Relaxed surfaces of Te5Pd27 (F-43m)

Miller indices refer to the conventional cell with roughly a = 12.7 Å. A slab's termination, or an adsorbate's site, needn't be the most stable one. Unless it was free, the lattice is the bulk crystal's, which may come from another functional.

A (110) slab with O added as an adsorbate (OPd54Te10), relaxed in RPBE with the first 32 atoms held:
65
Lattice="9.1473 0 0 0 12.9363 0 0 0 21.3082" pbc="T T F"
Te 0 0.035 5.832
Pd 4.574 3.158 5.858
Pd 2.424 4.748 5.927
Pd 6.724 4.748 5.927
Pd 4.574 6.554 5.916
Te 2.302 8.071 5.897
Te 6.845 8.071 5.897
Pd 2.13 11.424 5.918
Pd 7.017 11.424 5.918
Pd 2.221 1.609 5.964
Pd 6.926 1.609 5.964
Pd 0 3.424 5.999
Pd 0 6.449 5.974
Pd 0 9.534 5.953
Pd 4.574 9.704 6.03
Pd 4.574 12.844 6.025
Pd 0 1.498 8.009
Pd 4.574 1.722 8.029
Pd 2.177 6.468 8.067
Pd 6.971 6.468 8.067
Pd 2.35 9.702 8.113
Pd 6.797 9.702 8.113
Pd 0 11.342 8.145
Pd 2.223 3.234 8.24
Pd 6.924 3.234 8.24
Te 0 4.846 8.184
Pd 4.574 4.874 8.209
Te 4.574 11.314 8.17
Pd 2.397 0 8.287
Pd 6.75 0 8.287
Pd 4.574 7.967 8.345
Pd 0 8.19 8.325
Pd 9.139 0.089 10.445
Te 2.251 1.637 10.433
Te 6.853 1.622 10.446
Pd 4.553 3.084 10.425
Pd 2.407 4.981 10.427
Pd 6.676 4.979 10.388
Te 4.548 6.469 10.448
Pd 2.312 8.064 10.411
Pd 6.79 8.063 10.442
Pd 2.12 11.234 10.403
Pd 6.992 11.229 10.412
Pd 9.11 3.322 10.498
Pd 9.146 9.677 10.46
Pd 4.537 12.916 10.508
Pd 9.117 6.428 10.632
Pd 4.563 9.887 10.564
Pd 2.303 0.046 12.584
Pd 6.658 0.038 12.592
Pd 2.114 3.22 12.6
Pd 6.898 3.271 12.58
Pd 4.494 4.892 12.607
Pd 4.52 7.876 12.607
Pd 2.056 6.532 12.742
Pd 2.324 9.717 12.667
Pd 6.626 9.753 12.748
Pd 9.061 11.381 12.706
Pd 9.058 1.449 12.811
Pd 6.935 6.4 12.755
Pd 9.039 8.229 12.784
Pd 4.511 1.867 12.862
Te 9.117 4.89 12.902
Te 4.447 11.316 12.861
O 8.387 9.831 13.796

A (110) slab with O added as an adsorbate (OPd54Te10), relaxed in RPBE with the first 32 atoms held:
65
Lattice="9.1473 0 0 0 12.9363 0 0 0 21.3082" pbc="T T F"
Pd 0 1.373 5.949
Pd 4.574 1.854 5.929
Te 0 4.953 5.991
Pd 2.15 6.508 6.023
Pd 6.997 6.508 6.023
Te 4.574 11.213 5.988
Pd 2.362 9.695 6.085
Pd 6.785 9.695 6.085
Pd 0 11.307 6.135
Pd 2.416 0.002 6.194
Pd 6.731 0.002 6.194
Pd 2.156 3.22 6.195
Pd 6.991 3.22 6.195
Pd 4.574 4.905 6.173
Pd 4.574 7.916 6.204
Pd 0 8.229 6.154
Pd 4.574 0 8.345
Pd 0 0.09 8.345
Te 2.28 1.622 8.345
Te 6.868 1.622 8.345
Pd 4.574 3.078 8.345
Pd 0 3.234 8.345
Pd 2.455 4.97 8.345
Pd 6.693 4.97 8.345
Pd 0 6.378 8.345
Te 4.574 6.468 8.345
Pd 2.319 8.063 8.345
Pd 6.829 8.063 8.345
Pd 0 9.702 8.345
Pd 4.574 9.858 8.345
Pd 2.139 11.214 8.345
Pd 7.009 11.214 8.345
Pd 4.567 8.009 10.411
Pd 9.145 8.133 10.415
Pd 6.734 0 10.543
Pd 2.187 3.241 10.536
Pd 6.972 3.213 10.514
Pd 2.425 12.904 10.491
Pd 4.584 4.833 10.605
Te 9.127 4.896 10.566
Te 4.589 11.262 10.6
Pd 4.557 1.774 10.741
Pd 2.293 9.673 10.738
Pd 6.855 9.657 10.734
Pd 9.143 11.39 10.672
Pd 0.012 1.417 10.807
Pd 2.22 6.498 10.755
Pd 6.914 6.504 10.812
Pd 0.031 3.42 12.727
Pd 4.589 12.818 12.707
Pd 2.235 1.563 12.813
Pd 9.129 6.47 12.787
Pd 4.578 6.581 12.829
Pd 0.017 9.521 12.798
Pd 4.567 9.685 12.762
Pd 6.933 1.589 12.92
Pd 2.411 4.768 12.859
Pd 6.737 4.758 12.919
Pd 2.153 11.429 12.897
Pd 7.017 11.395 12.899
Pd 4.488 3.153 13.014
Te 2.299 8.068 12.951
Te 6.852 8.109 12.987
Te 0.001 12.931 13
O 6.2 3.149 14.038

A (110) slab with CO added as an adsorbate (COPd54Te10), relaxed in RPBE with the first 32 atoms held:
66
Lattice="9.1473 0 0 0 12.9363 0 0 0 21.3082" pbc="T T F"
Te 0 0.035 5.832
Pd 4.574 3.158 5.858
Pd 2.424 4.748 5.927
Pd 6.724 4.748 5.927
Pd 4.574 6.554 5.916
Te 2.302 8.071 5.897
Te 6.845 8.071 5.897
Pd 2.13 11.424 5.918
Pd 7.017 11.424 5.918
Pd 2.221 1.609 5.964
Pd 6.926 1.609 5.964
Pd 0 3.424 5.999
Pd 0 6.449 5.974
Pd 0 9.534 5.953
Pd 4.574 9.704 6.03
Pd 4.574 12.844 6.025
Pd 0 1.498 8.009
Pd 4.574 1.722 8.029
Pd 2.177 6.468 8.067
Pd 6.971 6.468 8.067
Pd 2.35 9.702 8.113
Pd 6.797 9.702 8.113
Pd 0 11.342 8.145
Pd 2.223 3.234 8.24
Pd 6.924 3.234 8.24
Te 0 4.846 8.184
Pd 4.574 4.874 8.209
Te 4.574 11.314 8.17
Pd 2.397 0 8.287
Pd 6.75 0 8.287
Pd 4.574 7.967 8.345
Pd 0 8.19 8.325
Pd 9.118 0.086 10.438
Te 2.234 1.629 10.442
Pd 4.543 3.08 10.419
Pd 2.399 4.98 10.424
Pd 6.668 4.981 10.403
Te 4.535 6.465 10.446
Pd 2.294 8.064 10.405
Pd 6.779 8.058 10.428
Pd 2.099 11.219 10.401
Pd 6.977 11.231 10.412
Te 6.843 1.621 10.45
Pd 9.099 3.32 10.512
Pd 9.103 9.67 10.463
Pd 4.525 12.916 10.501
Pd 9.107 6.418 10.606
Pd 4.547 9.888 10.555
Pd 2.301 0.008 12.577
Pd 6.674 0.021 12.582
Pd 2.108 3.234 12.591
Pd 6.903 3.256 12.585
Pd 4.504 4.893 12.603
Pd 4.524 7.876 12.602
Pd 2.061 6.535 12.741
Pd 2.361 9.699 12.669
Pd 6.674 9.728 12.734
Pd 9.072 11.282 12.729
Pd 9.071 1.426 12.821
Pd 6.952 6.461 12.751
Pd 9.075 8.312 12.805
Pd 4.501 1.86 12.851
Te 9.104 4.911 12.901
Te 4.471 11.313 12.866
C 8.368 9.824 13.999
O 8.354 9.868 15.191

A (110) slab with CO added as an adsorbate (COPd54Te10), relaxed in RPBE with the first 32 atoms held:
66
Lattice="9.1473 0 0 0 12.9363 0 0 0 21.3082" pbc="T T F"
Pd 0 1.373 5.949
Pd 4.574 1.854 5.929
Te 0 4.953 5.991
Pd 2.15 6.508 6.023
Pd 6.997 6.508 6.023
Te 4.574 11.213 5.988
Pd 2.362 9.695 6.085
Pd 6.785 9.695 6.085
Pd 0 11.307 6.135
Pd 2.416 0.002 6.194
Pd 6.731 0.002 6.194
Pd 2.156 3.22 6.195
Pd 6.991 3.22 6.195
Pd 4.574 4.905 6.173
Pd 4.574 7.916 6.204
Pd 0 8.229 6.154
Pd 4.574 0 8.345
Pd 0 0.09 8.345
Te 2.28 1.622 8.345
Te 6.868 1.622 8.345
Pd 4.574 3.078 8.345
Pd 0 3.234 8.345
Pd 2.455 4.97 8.345
Pd 6.693 4.97 8.345
Pd 0 6.378 8.345
Te 4.574 6.468 8.345
Pd 2.319 8.063 8.345
Pd 6.829 8.063 8.345
Pd 0 9.702 8.345
Pd 4.574 9.858 8.345
Pd 2.139 11.214 8.345
Pd 7.009 11.214 8.345
Pd 4.603 8.005 10.418
Pd 0.026 8.13 10.416
Pd 6.754 -0.001 10.527
Pd 2.208 3.238 10.535
Pd 6.977 3.227 10.514
Pd 2.448 12.897 10.494
Pd 4.6 4.832 10.616
Te 0.008 4.89 10.557
Te 4.613 11.268 10.616
Pd 4.582 1.763 10.729
Pd 2.249 6.504 10.749
Pd 2.324 9.67 10.736
Pd 6.884 9.659 10.727
Pd 0.024 11.383 10.667
Pd 0.02 1.416 10.815
Pd 6.943 6.493 10.82
Pd 0.116 3.432 12.723
Pd 4.634 12.845 12.72
Pd 2.264 1.56 12.799
Pd 0.023 6.451 12.786
Pd 4.657 6.571 12.843
Pd 0.078 9.516 12.797
Pd 4.597 9.691 12.769
Pd 6.98 1.672 12.902
Pd 6.766 4.669 12.943
Pd 2.496 4.782 12.852
Te 2.36 8.041 12.945
Pd 2.202 11.426 12.905
Pd 7.056 11.397 12.892
Pd 4.558 3.084 13.043
Te 6.901 8.131 12.976
Te 0.047 12.913 13
C 6.225 3.128 14.235
O 6.322 3.103 15.422

A (110) slab with CO added as an adsorbate (COPd54Te10), relaxed in RPBE with the first 32 atoms held:
66
Lattice="9.1473 0 0 0 12.9363 0 0 0 21.3082" pbc="T T F"
Te 0 0.035 5.832
Pd 4.574 3.158 5.858
Pd 2.424 4.748 5.927
Pd 6.724 4.748 5.927
Pd 4.574 6.554 5.916
Te 2.302 8.071 5.897
Te 6.845 8.071 5.897
Pd 2.13 11.424 5.918
Pd 7.017 11.424 5.918
Pd 2.221 1.609 5.964
Pd 6.926 1.609 5.964
Pd 0 3.424 5.999
Pd 0 6.449 5.974
Pd 0 9.534 5.953
Pd 4.574 9.704 6.03
Pd 4.574 12.844 6.025
Pd 0 1.498 8.009
Pd 4.574 1.722 8.029
Pd 2.177 6.468 8.067
Pd 6.971 6.468 8.067
Pd 2.35 9.702 8.113
Pd 6.797 9.702 8.113
Pd 0 11.342 8.145
Pd 2.223 3.234 8.24
Pd 6.924 3.234 8.24
Te 0 4.846 8.184
Pd 4.574 4.874 8.209
Te 4.574 11.314 8.17
Pd 2.397 0 8.287
Pd 6.75 0 8.287
Pd 4.574 7.967 8.345
Pd 0 8.19 8.325
Pd 0 0.087 10.438
Te 2.271 1.627 10.448
Te 6.877 1.627 10.448
Pd 4.574 3.082 10.418
Pd 2.437 4.983 10.413
Pd 6.71 4.983 10.413
Te 4.574 6.465 10.447
Pd 2.328 8.064 10.421
Pd 6.82 8.064 10.421
Pd 2.137 11.227 10.408
Pd 7.011 11.227 10.408
Pd 0 3.321 10.511
Pd 0 9.675 10.459
Pd 4.574 9.887 10.539
Pd 4.574 12.914 10.507
Pd 0 6.425 10.633
Pd 2.396 0.018 12.582
Pd 6.751 0.018 12.582
Pd 2.173 3.25 12.591
Pd 6.974 3.25 12.591
Pd 4.574 4.894 12.605
Pd 4.574 7.878 12.6
Pd 2.429 9.725 12.696
Pd 6.718 9.725 12.696
Pd 0 11.299 12.726
Pd 0 1.424 12.823
Pd 2.13 6.497 12.751
Pd 7.018 6.497 12.751
Pd 0 8.323 12.806
Pd 4.574 1.873 12.855
Te 0 4.908 12.915
Te 4.574 11.292 12.865
C 0 9.845 14.096
O 0 9.885 15.28
